Relaxed structures from a DFT study of SiI4 adsorbed on Si-terminated CoSi2(111)

They can include metastable forms and reference structures, such as a clean host or a free molecule. Learned potentials proposed many of the starting structures, and made any amorphous part.

A slab (Co36I4Si73), relaxed in rev-vdW-DF2 with the first 54 atoms held:
113
Lattice="11.3475 0 0 -5.6737 9.8272 0 0 0 30" pbc="T T F"
Si 0 2.184 6
Si 3.783 2.184 6
Si 7.565 2.184 6
Si -1.891 5.46 6
Si 1.891 5.46 6
Si 5.674 5.46 6
Si -3.782 8.735 6
Si 0 8.735 6
Si 3.783 8.735 6
Co 1.891 1.092 6.772
Co 5.674 1.092 6.772
Co 9.456 1.092 6.772
Co 0 4.368 6.772
Co 3.783 4.368 6.772
Co 7.565 4.368 6.772
Co -1.891 7.643 6.772
Co 1.891 7.643 6.772
Co 5.674 7.643 6.772
Si 0 0 7.544
Si 3.783 0 7.544
Si 7.565 0 7.544
Si -1.891 3.276 7.544
Si 1.891 3.276 7.544
Si 5.674 3.276 7.544
Si -3.783 6.552 7.544
Si 0 6.552 7.544
Si 3.783 6.552 7.544
Si 1.891 1.092 9.088
Si 5.674 1.092 9.088
Si 9.456 1.092 9.088
Si 0 4.368 9.088
Si 3.783 4.368 9.088
Si 7.565 4.368 9.088
Si -1.891 7.643 9.088
Si 1.891 7.643 9.088
Si 5.674 7.643 9.088
Co 0 0 9.861
Co 3.783 0 9.861
Co 7.565 0 9.861
Co -1.891 3.276 9.861
Co 1.891 3.276 9.861
Co 5.674 3.276 9.861
Co -3.783 6.552 9.861
Co 0 6.552 9.861
Co 3.783 6.552 9.861
Si 0 2.184 10.633
Si 3.783 2.184 10.633
Si 7.565 2.184 10.633
Si -1.891 5.46 10.633
Si 1.891 5.46 10.633
Si 5.674 5.46 10.633
Si -3.782 8.735 10.633
Si 0 8.735 10.633
Si 3.783 8.735 10.633
Si -1.853 3.256 12.193
Si 1.929 3.256 12.194
Si 5.71 3.252 12.194
Si -3.748 6.532 12.193
Si 0.037 6.534 12.193
Si 3.815 6.529 12.193
Si -5.638 9.807 12.193
Si -1.854 9.805 12.194
Si 1.931 9.803 12.193
Co 0.036 2.167 12.937
Co 3.816 2.162 12.937
Co 7.601 2.161 12.936
Co -1.857 5.445 12.936
Co 1.919 5.441 12.939
Co 5.703 5.439 12.935
Co -3.752 8.718 12.938
Co 0.036 8.719 12.939
Co 3.817 8.711 12.939
Si 1.919 1.076 13.716
Si 5.702 1.078 13.717
Si 9.486 1.075 13.708
Si 0.025 4.352 13.717
Si 3.808 4.35 13.708
Si 7.593 4.352 13.7
Si -1.864 7.63 13.709
Si 1.919 7.627 13.719
Si 5.703 7.625 13.716
Si 0.032 2.164 15.257
Si 3.809 2.166 15.257
Si 7.6 2.162 15.256
Si -1.86 5.449 15.256
Si 1.915 5.444 15.257
Si 5.697 5.44 15.255
Si -3.752 8.721 15.257
Si 0.034 8.723 15.258
Si 3.815 8.712 15.257
Co 1.919 1.075 16.022
Co 5.702 1.081 16.023
Co 9.489 1.068 16.005
Co 0.023 4.35 16.023
Co 3.802 4.351 16.005
Co 7.593 4.351 15.991
Co -1.859 7.634 16.007
Co 1.92 7.627 16.025
Co 5.706 7.624 16.022
Si -1.875 3.263 16.686
Si 1.913 3.263 16.703
Si 5.699 3.268 16.686
Si -3.757 6.532 16.686
Si 0.021 6.538 16.703
Si 3.807 6.536 16.703
Si -5.651 9.813 16.704
Si -1.869 9.815 16.704
Si 1.915 9.816 16.701
I 8.412 2.187 19.887
I 5.312 4.719 19.886
I -2.292 6.138 19.89
Si 7.593 4.348 20.767
I 7.589 4.348 23.221

A slab (Co36I4Si73), relaxed in rev-vdW-DF2 with the first 54 atoms held:
113
Lattice="11.3475 0 0 -5.6737 9.8272 0 0 0 30" pbc="T T F"
Si 0 2.184 6
Si 3.783 2.184 6
Si 7.565 2.184 6
Si -1.891 5.46 6
Si 1.891 5.46 6
Si 5.674 5.46 6
Si -3.782 8.735 6
Si 0 8.735 6
Si 3.783 8.735 6
Co 1.891 1.092 6.772
Co 5.674 1.092 6.772
Co 9.456 1.092 6.772
Co 0 4.368 6.772
Co 3.783 4.368 6.772
Co 7.565 4.368 6.772
Co -1.891 7.643 6.772
Co 1.891 7.643 6.772
Co 5.674 7.643 6.772
Si 0 0 7.544
Si 3.783 0 7.544
Si 7.565 0 7.544
Si -1.891 3.276 7.544
Si 1.891 3.276 7.544
Si 5.674 3.276 7.544
Si -3.783 6.552 7.544
Si 0 6.552 7.544
Si 3.783 6.552 7.544
Si 1.891 1.092 9.088
Si 5.674 1.092 9.088
Si 9.456 1.092 9.088
Si 0 4.368 9.088
Si 3.783 4.368 9.088
Si 7.565 4.368 9.088
Si -1.891 7.643 9.088
Si 1.891 7.643 9.088
Si 5.674 7.643 9.088
Co 0 0 9.861
Co 3.783 0 9.861
Co 7.565 0 9.861
Co -1.891 3.276 9.861
Co 1.891 3.276 9.861
Co 5.674 3.276 9.861
Co -3.783 6.552 9.861
Co 0 6.552 9.861
Co 3.783 6.552 9.861
Si 0 2.184 10.633
Si 3.783 2.184 10.633
Si 7.565 2.184 10.633
Si -1.891 5.46 10.633
Si 1.891 5.46 10.633
Si 5.674 5.46 10.633
Si -3.782 8.735 10.633
Si 0 8.735 10.633
Si 3.783 8.735 10.633
Si -1.854 3.252 12.193
Si 1.927 3.255 12.194
Si 5.709 3.251 12.193
Si -3.746 6.531 12.194
Si 0.039 6.531 12.193
Si 3.816 6.53 12.193
Si -5.639 9.809 12.193
Si -1.852 9.809 12.193
Si 1.928 9.806 12.192
Co 0.034 2.165 12.94
Co 3.814 2.165 12.941
Co 7.598 2.16 12.937
Co -1.855 5.438 12.936
Co 1.924 5.439 12.94
Co 5.703 5.437 12.936
Co -3.749 8.721 12.936
Co 0.037 8.719 12.937
Co 3.813 8.718 12.936
Si 1.919 1.078 13.72
Si 5.7 1.077 13.718
Si 9.485 1.076 13.717
Si 7.593 4.35 13.699
Si 0.029 4.351 13.72
Si 3.808 4.351 13.72
Si -1.862 7.628 13.699
Si 1.919 7.626 13.717
Si 5.701 7.628 13.699
Si 0.031 2.167 15.259
Si 3.811 2.168 15.259
Si 7.595 2.162 15.254
Si -1.858 5.44 15.258
Si 1.921 5.441 15.259
Si 5.7 5.44 15.258
Si -3.752 8.722 15.258
Si 0.034 8.72 15.254
Si 3.808 8.72 15.253
Co 1.92 1.076 16.028
Co 5.702 1.076 16.024
Co 9.484 1.075 16.023
Co 7.593 4.348 15.99
Co 0.029 4.351 16.026
Co 3.81 4.351 16.028
Co -1.86 7.629 15.99
Co 1.92 7.628 16.023
Co 5.699 7.629 15.99
Si -1.873 3.265 16.697
Si 1.913 3.263 16.709
Si 5.702 3.264 16.698
Si -3.76 6.538 16.676
Si 0.019 6.542 16.697
Si 3.81 6.543 16.698
Si -5.653 9.808 16.698
Si -1.867 9.808 16.697
Si 1.914 9.814 16.708
I -1.736 5.37 19.915
I 5.602 5.372 19.915
I -3.74 8.842 19.914
Si -3.74 6.528 20.776
I -3.739 6.53 23.229

A slab (Co36I4Si73), relaxed in rev-vdW-DF2 with the first 54 atoms held:
113
Lattice="11.3475 0 0 -5.6737 9.8272 0 0 0 30" pbc="T T F"
Si 0 2.184 6
Si 3.783 2.184 6
Si 7.565 2.184 6
Si -1.891 5.46 6
Si 1.891 5.46 6
Si 5.674 5.46 6
Si -3.782 8.735 6
Si 0 8.735 6
Si 3.783 8.735 6
Co 1.891 1.092 6.772
Co 5.674 1.092 6.772
Co 9.456 1.092 6.772
Co 0 4.368 6.772
Co 3.783 4.368 6.772
Co 7.565 4.368 6.772
Co -1.891 7.643 6.772
Co 1.891 7.643 6.772
Co 5.674 7.643 6.772
Si 0 0 7.544
Si 3.783 0 7.544
Si 7.565 0 7.544
Si -1.891 3.276 7.544
Si 1.891 3.276 7.544
Si 5.674 3.276 7.544
Si -3.783 6.552 7.544
Si 0 6.552 7.544
Si 3.783 6.552 7.544
Si 1.891 1.092 9.088
Si 5.674 1.092 9.088
Si 9.456 1.092 9.088
Si 0 4.368 9.088
Si 3.783 4.368 9.088
Si 7.565 4.368 9.088
Si -1.891 7.643 9.088
Si 1.891 7.643 9.088
Si 5.674 7.643 9.088
Co 0 0 9.861
Co 3.783 0 9.861
Co 7.565 0 9.861
Co -1.891 3.276 9.861
Co 1.891 3.276 9.861
Co 5.674 3.276 9.861
Co -3.783 6.552 9.861
Co 0 6.552 9.861
Co 3.783 6.552 9.861
Si 0 2.184 10.633
Si 3.783 2.184 10.633
Si 7.565 2.184 10.633
Si -1.891 5.46 10.633
Si 1.891 5.46 10.633
Si 5.674 5.46 10.633
Si -3.782 8.735 10.633
Si 0 8.735 10.633
Si 3.783 8.735 10.633
Si -1.855 3.259 12.193
Si 1.93 3.256 12.194
Si 5.714 3.253 12.193
Si -3.749 6.528 12.193
Si 0.036 6.529 12.194
Si 3.821 6.53 12.194
Si -5.639 9.808 12.193
Si -1.855 9.804 12.193
Si 1.927 9.807 12.193
Co 0.033 2.169 12.935
Co 3.82 2.164 12.936
Co 7.603 2.166 12.939
Co -1.861 5.444 12.939
Co 1.927 5.442 12.938
Co 5.706 5.436 12.939
Co -3.752 8.713 12.936
Co 0.033 8.713 12.937
Co 3.813 8.717 12.938
Si 1.919 1.076 13.7
Si 5.704 1.074 13.707
Si 9.487 1.076 13.716
Si 3.809 4.35 13.717
Si 0.028 4.354 13.708
Si 7.593 4.351 13.719
Si -1.865 7.629 13.717
Si 1.919 7.627 13.716
Si 5.699 7.626 13.709
Si 0.029 2.174 15.255
Si 3.82 2.164 15.256
Si 7.602 2.168 15.257
Si -1.866 5.447 15.257
Si 1.921 5.445 15.257
Si 5.702 5.436 15.258
Si -3.758 8.713 15.256
Si 0.033 8.717 15.256
Si 3.811 8.716 15.257
Co 1.92 1.076 15.991
Co 5.711 1.075 16.005
Co 9.49 1.074 16.022
Co 3.807 4.348 16.023
Co 0.024 4.359 16.005
Co 7.594 4.351 16.025
Co -1.864 7.632 16.022
Co 1.92 7.627 16.022
Co 5.698 7.62 16.007
Si -1.865 3.263 16.703
Si 1.911 3.257 16.686
Si 5.696 3.26 16.701
Si -3.76 6.541 16.702
Si 0.022 6.539 16.703
Si 3.805 6.538 16.703
Si -5.644 9.815 16.686
Si -1.872 9.819 16.686
Si 1.915 9.815 16.704
I 4.21 1.444 19.886
I 0.468 2.866 19.885
I -4.566 8.742 19.887
Si 1.928 1.076 20.765
I 1.929 1.076 23.219

A slab (Co36I4Si73), relaxed in rev-vdW-DF2 with the first 54 atoms held:
113
Lattice="11.3475 0 0 -5.6737 9.8272 0 0 0 30" pbc="T T F"
Si 0 2.184 6
Si 3.783 2.184 6
Si 7.565 2.184 6
Si -1.891 5.46 6
Si 1.891 5.46 6
Si 5.674 5.46 6
Si -3.782 8.735 6
Si 0 8.735 6
Si 3.783 8.735 6
Co 1.891 1.092 6.772
Co 5.674 1.092 6.772
Co 9.456 1.092 6.772
Co 0 4.368 6.772
Co 3.783 4.368 6.772
Co 7.565 4.368 6.772
Co -1.891 7.643 6.772
Co 1.891 7.643 6.772
Co 5.674 7.643 6.772
Si 0 0 7.544
Si 3.783 0 7.544
Si 7.565 0 7.544
Si -1.891 3.276 7.544
Si 1.891 3.276 7.544
Si 5.674 3.276 7.544
Si -3.783 6.552 7.544
Si 0 6.552 7.544
Si 3.783 6.552 7.544
Si 1.891 1.092 9.088
Si 5.674 1.092 9.088
Si 9.456 1.092 9.088
Si 0 4.368 9.088
Si 3.783 4.368 9.088
Si 7.565 4.368 9.088
Si -1.891 7.643 9.088
Si 1.891 7.643 9.088
Si 5.674 7.643 9.088
Co 0 0 9.861
Co 3.783 0 9.861
Co 7.565 0 9.861
Co -1.891 3.276 9.861
Co 1.891 3.276 9.861
Co 5.674 3.276 9.861
Co -3.783 6.552 9.861
Co 0 6.552 9.861
Co 3.783 6.552 9.861
Si 0 2.184 10.633
Si 3.783 2.184 10.633
Si 7.565 2.184 10.633
Si -1.891 5.46 10.633
Si 1.891 5.46 10.633
Si 5.674 5.46 10.633
Si -3.782 8.735 10.633
Si 0 8.735 10.633
Si 3.783 8.735 10.633
Si -1.854 3.253 12.194
Si 1.931 3.252 12.193
Si 5.709 3.255 12.193
Si -3.745 6.532 12.194
Si 0.037 6.528 12.194
Si 3.82 6.532 12.193
Si -5.637 9.81 12.193
Si -1.858 9.804 12.193
Si 1.925 9.807 12.193
Co 0.036 2.168 12.939
Co 3.817 2.16 12.939
Co 7.596 2.166 12.938
Co -1.858 5.437 12.937
Co 1.927 5.437 12.936
Co 5.709 5.443 12.937
Co -3.754 8.717 12.939
Co 0.029 8.715 12.935
Co 3.816 8.72 12.936
Si 1.919 1.076 13.719
Si 5.703 1.073 13.716
Si 9.484 1.079 13.709
Si 0.029 4.354 13.717
Si 3.813 4.35 13.707
Si 7.593 4.352 13.716
Si -1.866 7.626 13.708
Si 1.919 7.627 13.7
Si 5.699 7.628 13.717
Si 0.034 2.171 15.258
Si 3.815 2.16 15.257
Si 7.596 2.169 15.257
Si -1.864 5.442 15.257
Si 1.926 5.437 15.256
Si 5.706 5.44 15.257
Si -3.759 8.719 15.257
Si 0.023 8.716 15.255
Si 3.814 8.725 15.256
Co 1.92 1.076 16.025
Co 5.706 1.072 16.022
Co 9.489 1.083 16.007
Co 3.815 4.344 16.004
Co 0.029 4.356 16.022
Co 7.593 4.351 16.022
Co -1.871 7.627 16.006
Co 1.919 7.627 15.992
Co 5.697 7.625 16.023
Si -1.868 3.264 16.703
Si 1.915 3.265 16.701
Si 5.697 3.261 16.704
Si -3.761 6.539 16.703
Si 0.026 6.544 16.687
Si 3.799 6.539 16.686
Si -5.653 9.814 16.703
Si -1.867 9.811 16.703
Si 1.917 9.808 16.686
I 2.737 5.462 19.885
I -0.364 7.99 19.89
I 3.379 9.412 19.89
Si 1.918 7.621 20.767
I 1.918 7.616 23.221

A slab (Co36I4Si73), relaxed in rev-vdW-DF2 with the first 54 atoms held:
113
Lattice="11.3475 0 0 -5.6737 9.8272 0 0 0 30" pbc="T T F"
Si 0 2.184 6
Si 3.783 2.184 6
Si 7.565 2.184 6
Si -1.891 5.46 6
Si 1.891 5.46 6
Si 5.674 5.46 6
Si -3.782 8.735 6
Si 0 8.735 6
Si 3.783 8.735 6
Co 1.891 1.092 6.772
Co 5.674 1.092 6.772
Co 9.456 1.092 6.772
Co 0 4.368 6.772
Co 3.783 4.368 6.772
Co 7.565 4.368 6.772
Co -1.891 7.643 6.772
Co 1.891 7.643 6.772
Co 5.674 7.643 6.772
Si 0 0 7.544
Si 3.783 0 7.544
Si 7.565 0 7.544
Si -1.891 3.276 7.544
Si 1.891 3.276 7.544
Si 5.674 3.276 7.544
Si -3.783 6.552 7.544
Si 0 6.552 7.544
Si 3.783 6.552 7.544
Si 1.891 1.092 9.088
Si 5.674 1.092 9.088
Si 9.456 1.092 9.088
Si 0 4.368 9.088
Si 3.783 4.368 9.088
Si 7.565 4.368 9.088
Si -1.891 7.643 9.088
Si 1.891 7.643 9.088
Si 5.674 7.643 9.088
Co 0 0 9.861
Co 3.783 0 9.861
Co 7.565 0 9.861
Co -1.891 3.276 9.861
Co 1.891 3.276 9.861
Co 5.674 3.276 9.861
Co -3.783 6.552 9.861
Co 0 6.552 9.861
Co 3.783 6.552 9.861
Si 0 2.184 10.633
Si 3.783 2.184 10.633
Si 7.565 2.184 10.633
Si -1.891 5.46 10.633
Si 1.891 5.46 10.633
Si 5.674 5.46 10.633
Si -3.782 8.735 10.633
Si 0 8.735 10.633
Si 3.783 8.735 10.633
Si -1.853 3.256 12.193
Si 1.929 3.256 12.194
Si 5.71 3.252 12.194
Si -3.748 6.532 12.193
Si 0.037 6.534 12.193
Si 3.816 6.529 12.193
Si -5.638 9.807 12.194
Si -1.854 9.805 12.194
Si 1.931 9.804 12.193
Co 0.036 2.167 12.938
Co 3.816 2.162 12.938
Co 7.601 2.161 12.936
Co -1.857 5.445 12.936
Co 1.92 5.442 12.939
Co 5.703 5.439 12.935
Co -3.752 8.718 12.938
Co 0.037 8.719 12.939
Co 3.817 8.712 12.939
Si 1.919 1.076 13.716
Si 5.702 1.078 13.717
Si 9.486 1.075 13.707
Si 0.025 4.352 13.717
Si 3.808 4.35 13.708
Si 7.593 4.352 13.7
Si -1.864 7.63 13.709
Si 1.919 7.627 13.719
Si 5.703 7.625 13.717
Si 0.032 2.165 15.257
Si 3.81 2.166 15.257
Si 7.6 2.162 15.256
Si -1.86 5.449 15.256
Si 1.915 5.444 15.257
Si 5.697 5.44 15.255
Si -3.752 8.721 15.257
Si 0.034 8.723 15.257
Si 3.815 8.712 15.257
Co 1.919 1.076 16.022
Co 5.703 1.081 16.022
Co 9.489 1.068 16.005
Co 0.023 4.35 16.023
Co 3.802 4.351 16.006
Co 7.593 4.351 15.991
Co -1.859 7.635 16.007
Co 1.92 7.627 16.025
Co 5.706 7.624 16.023
Si -1.875 3.263 16.686
Si 1.913 3.263 16.703
Si 5.7 3.268 16.686
Si -3.757 6.532 16.685
Si 0.021 6.538 16.703
Si 3.807 6.536 16.703
Si -5.651 9.813 16.704
Si -1.868 9.815 16.703
Si 1.915 9.816 16.701
I 8.42 2.191 19.883
I 5.311 4.712 19.889
I -2.298 6.143 19.886
Si 7.594 4.348 20.766
I 7.597 4.345 23.22
